Relaxed structures from a DFT study of a free-standing (111) film of 5 cation layers cut from monoclinic (P21/c) HfO2; with 2 H2O taken up on each face per 49 Å² cell

They can include metastable forms, forms that only their symmetry keeps from distorting, and reference structures, such as a clean host or a free molecule. Many lattices were held, and may come from another functional. Learned potentials proposed many of the starting structures, and made any amorphous part.

A film (8 H, 20 Hf and 44 O atoms), relaxed in r2SCAN+rVV10:
72
Lattice="7.2621 0 0 -3.1046 6.6914 0 0 0 30.3" pbc="T T F"
H 3.507 4.778 7.015
H -1.557 3.721 7.552
O 4.117 4.536 7.717
O -0.624 3.526 7.815
H -1.99 5.7 7.917
H -0.547 2.539 8.058
O -1.191 6.133 8.322
O -0.328 1.161 8.74
O 1.659 5.436 8.676
O 3.486 1.99 8.976
Hf 5.121 0.624 9.464
Hf 1.649 1.135 9.459
Hf 3.218 4.142 9.553
Hf -0.114 4.721 9.576
O 1.29 3.185 9.948
O 5.214 4.217 10.162
O 0.064 6.604 10.484
O 3.034 5.907 10.694
O 5.48 1.633 11.19
O 1.082 0.987 11.424
O 3.263 3.318 11.59
O -0.094 4.369 11.782
Hf 5.239 3.417 12.125
Hf 1.396 2.946 12.271
Hf 6.492 0.239 12.417
Hf -0.468 6.449 12.522
O -2.358 5.487 12.855
O 1.498 6.532 13.052
O -0.462 2.216 13.255
O 2.348 1.496 13.534
O 1.864 3.968 13.963
O 4.651 3.244 14.2
O -0.402 5.557 14.457
O 3.461 6.657 14.635
Hf 1.566 5.686 15.019
Hf -2.315 5.192 15.068
Hf 2.816 2.543 15.233
Hf 6.197 2.049 15.282
O 4.302 1.078 15.666
O 0.903 2.178 15.844
O 3.112 4.491 16.101
O -1.363 3.766 16.338
O -1.847 6.239 16.767
O 0.963 5.519 17.045
O 6.265 1.201 17.249
O 2.859 2.247 17.445
Hf 0.969 1.286 17.779
Hf 4.376 0.805 17.883
Hf -0.895 4.789 18.03
Hf 2.523 4.318 18.176
O 0.594 3.365 18.519
O 4.5 4.417 18.711
O 2.523 0.057 18.877
O 2.282 6.101 19.111
O 4.729 1.828 19.607
O 0.436 1.131 19.816
O 2.548 3.517 20.138
O -0.789 4.549 20.352
Hf 0.614 3.014 20.725
Hf 4.545 3.592 20.747
Hf 5.745 0.42 20.836
Hf -1.149 6.6 20.842
O 4.276 5.744 21.324
O 6.104 2.299 21.625
O 0.828 6.574 21.561
O 1.69 1.601 21.979
H 1.048 5.197 22.242
H 2.49 2.035 22.384
O 1.125 4.209 22.485
O 3.645 3.199 22.582
H 2.058 4.014 22.748
H 4.255 2.957 23.285

A film (8 H, 20 Hf and 44 O atoms), relaxed in r2SCAN+rVV10:
72
Lattice="7.2621 0 0 -3.1046 6.6914 0 0 0 30.2" pbc="T T F"
H 3.428 4.877 6.994
H -1.448 3.663 7.415
O 4.065 4.589 7.655
O -0.591 3.467 7.83
H -2.014 5.688 7.839
H -0.459 2.093 8.195
O -1.216 6.136 8.246
O -0.334 1.141 8.632
O 1.638 5.431 8.608
O 3.504 1.979 8.898
Hf 5.051 0.59 9.421
Hf 1.709 1.116 9.4
Hf -0.144 4.649 9.433
Hf 3.211 4.151 9.482
O 1.299 3.152 9.87
O 5.187 4.243 10.115
O 0.073 6.598 10.403
O 3.031 5.912 10.611
O 5.485 1.629 11.107
O 1.083 0.964 11.346
O 3.255 3.3 11.518
O -0.1 4.347 11.701
Hf 5.232 3.411 12.051
Hf 1.387 2.931 12.192
Hf 6.492 0.231 12.347
Hf -0.472 6.421 12.443
O -2.368 5.475 12.786
O 1.496 6.518 12.969
O -0.466 2.198 13.181
O 2.34 1.472 13.458
O 1.861 3.953 13.883
O 4.646 3.229 14.125
O -0.405 5.535 14.377
O 3.455 6.644 14.56
Hf 1.562 5.67 14.941
Hf -2.321 5.178 14.994
Hf 6.191 2.036 15.207
Hf 2.81 2.525 15.151
O 4.296 1.062 15.588
O 0.896 2.168 15.768
O 3.107 4.477 16.022
O -1.371 3.752 16.264
O -1.848 6.228 16.687
O 0.957 5.504 16.966
O 6.26 1.185 17.171
O 2.855 2.235 17.366
Hf 0.964 1.274 17.7
Hf 4.369 0.791 17.804
Hf -0.9 4.777 17.953
Hf 2.518 4.305 18.096
O 0.589 3.352 18.44
O 4.493 4.409 18.632
O 2.518 0.046 18.798
O 2.274 6.087 19.033
O 4.726 1.817 19.525
O 0.43 1.118 19.738
O 2.543 3.501 20.058
O -0.795 4.538 20.272
Hf 0.608 3.002 20.645
Hf 4.539 3.581 20.667
Hf 5.74 0.408 20.756
Hf -1.155 6.588 20.763
O 4.27 5.733 21.246
O 6.098 2.288 21.545
O 0.821 6.565 21.482
O 1.683 1.589 21.901
H 1.043 5.187 22.16
H 2.483 2.023 22.305
O 1.121 4.199 22.402
O 3.638 3.188 22.503
H 2.054 4.004 22.665
H 4.249 2.947 23.206

A film (8 H, 20 Hf and 44 O atoms), relaxed in r2SCAN+rVV10:
72
Lattice="7.2621 0 0 -3.1046 6.6914 0 0 0 30.2" pbc="T T F"
H 3.437 4.877 7.02
H -1.44 3.663 7.44
O 4.073 4.588 7.681
O -0.583 3.467 7.855
H -2.005 5.688 7.864
H -0.45 2.093 8.221
O -1.207 6.136 8.27
O 1.647 5.431 8.634
O -0.325 1.141 8.659
O 3.513 1.979 8.925
Hf 5.06 0.59 9.447
Hf 1.718 1.116 9.426
Hf 3.22 4.151 9.508
Hf -0.136 4.649 9.458
O 1.308 3.152 9.895
O 5.196 4.243 10.141
O 0.082 6.598 10.429
O 3.041 5.913 10.637
O 5.494 1.629 11.134
O 1.091 0.964 11.372
O 3.264 3.301 11.544
O -0.091 4.346 11.727
Hf 5.24 3.411 12.078
Hf 1.396 2.93 12.217
Hf 6.502 0.231 12.374
Hf -0.463 6.42 12.469
O -2.359 5.475 12.814
O 1.506 6.515 12.994
O -0.457 2.197 13.209
O 2.35 1.471 13.483
O 1.868 3.95 13.909
O 4.656 3.23 14.153
O -0.396 5.536 14.403
O 3.464 6.644 14.588
Hf -2.31 5.181 15.025
Hf 1.572 5.668 14.966
Hf 6.199 2.036 15.234
Hf 2.819 2.524 15.175
O 4.308 1.06 15.612
O 0.905 2.168 15.797
O 3.115 4.475 16.047
O -1.359 3.754 16.291
O -1.84 6.233 16.717
O 0.966 5.507 16.992
O 6.266 1.189 17.206
O 2.868 2.229 17.386
Hf 0.973 1.284 17.731
Hf 4.374 0.782 17.826
Hf -0.886 4.775 17.983
Hf 2.53 4.293 18.122
O 0.6 3.358 18.473
O 4.507 4.404 18.655
O 2.522 0.049 18.828
O 2.277 6.075 19.066
O 4.73 1.792 19.563
O 0.428 1.107 19.771
O 2.575 3.462 20.059
O -0.798 4.552 20.305
Hf 0.645 3.056 20.742
Hf 4.551 3.554 20.692
Hf 5.816 0.423 20.753
Hf -1.208 6.589 20.774
O 4.258 5.726 21.275
O 0.834 6.563 21.542
O 6.124 2.274 21.566
O 1.716 1.568 21.93
H 0.959 5.611 21.979
H 2.514 2.016 22.336
O 1.092 4.237 22.345
O 3.698 3.116 22.519
H 1.949 4.042 22.76
H 4.335 2.828 23.18
